Relaxed structures from a DFT study of the aqueous cleavage of the Si-N bond of Si(OH)3-NHCH3 (a cluster model of SiCN) by HF with H3O⁺; 3 further explicit waters, its parts already together

They can include metastable forms and fragments. Learned potentials proposed many of the starting structures.

The reactants' complex (1 C, 1 F, 17 H, 1 N, 7 O and 1 Si atoms, charge +1, singlet), relaxed in B3LYP-D4 in a continuum of water:
28
pbc="F F F"
C 1.847 0.223 -2.354
N 1.577 0.847 -1.02
Si 1.883 -0.213 0.454
O 1.141 -1.607 0.173
O 3.488 -0.404 0.544
O 1.424 0.67 1.715
F -1.138 1.63 -1.003
O -1.019 1.713 1.687
O -2.14 -0.407 -1.614
O -1.464 -1.947 0.408
O -2.296 -0.579 2.535
H 2.892 -0.109 -2.393
H 1.177 -0.634 -2.483
H 1.663 0.966 -3.139
H 2.145 1.702 -0.933
H 0.154 -1.747 0.278
H 3.927 -1.13 0.074
H 0.517 1.09 1.762
H -3.106 -0.326 -1.683
H -1.178 1.814 0.72
H 0.591 1.188 -1.01
H -1.156 2.588 2.081
H -1.643 0.677 -1.3
H -1.955 -1.053 -0.863
H -1.798 -1.516 1.249
H -1.765 -2.869 0.425
H -1.887 -0.858 3.369
H -1.881 0.29 2.323

The products' complex (1 C, 1 F, 17 H, 1 N, 7 O and 1 Si atoms, charge +1, singlet), relaxed in B3LYP-D4 in a continuum of water:
28
pbc="F F F"
C -2.412 1.592 0.574
N -1.974 0.229 0.19
Si 1.207 -1.79 1.254
O 0.234 -2.943 0.677
O 2.437 -1.377 0.282
O 0.326 -0.499 1.717
F 1.874 -2.456 2.56
O -0.729 -2.562 -1.764
O 1.986 0.951 -0.99
O 1.299 2.005 1.456
O -0.361 0.127 -2.124
H -2.877 1.556 1.566
H -1.533 2.248 0.597
H -3.133 1.96 -0.167
H -1.507 0.225 -0.744
H -0.137 -2.828 -0.247
H 0.726 0.41 1.715
H -1.268 -0.141 0.858
H 2.359 -0.543 -0.253
H -0.56 -1.616 -1.995
H -2.761 -0.43 0.157
H 1.799 1.506 -0.197
H 2.68 1.408 -1.489
H -0.243 -3.079 -2.424
H 2.01 2.312 2.041
H 0.603 2.679 1.521
H 0.507 0.482 -1.808
H -0.552 0.576 -2.961

An intermediate (1 C, 1 F, 17 H, 1 N, 7 O and 1 Si atoms, charge +1, singlet), relaxed in B3LYP-D4 in a continuum of water:
28
pbc="F F F"
C 0.586 -0.648 -1.979
N 0.839 0.147 -0.751
Si 0.237 2.007 -0.689
O -1.32 1.436 -0.926
O 0.851 2.033 0.874
O 1.252 2.295 -1.974
F -0.285 3.628 -0.601
O -2.486 -0.789 0.091
O -0.901 -1.75 1.838
O 0.41 0.193 2.839
O 0.847 -3.278 0.667
H 1.017 -1.653 -1.872
H -0.494 -0.729 -2.141
H 1.047 -0.143 -2.836
H 1.847 0.153 -0.566
H -1.998 2.125 -0.977
H 0.788 2.897 1.309
H 1.256 3.211 -2.288
H 0.434 -0.353 0.047
H -2.066 0.01 -0.319
H -2.633 -1.41 -0.64
H 1.741 -2.908 0.748
H -0.389 -0.955 2.255
H -1.541 -1.373 1.117
H 0.567 0.881 2.144
H -0.074 0.642 3.549
H 0.687 -3.328 -0.29
H -0.219 -2.342 1.372
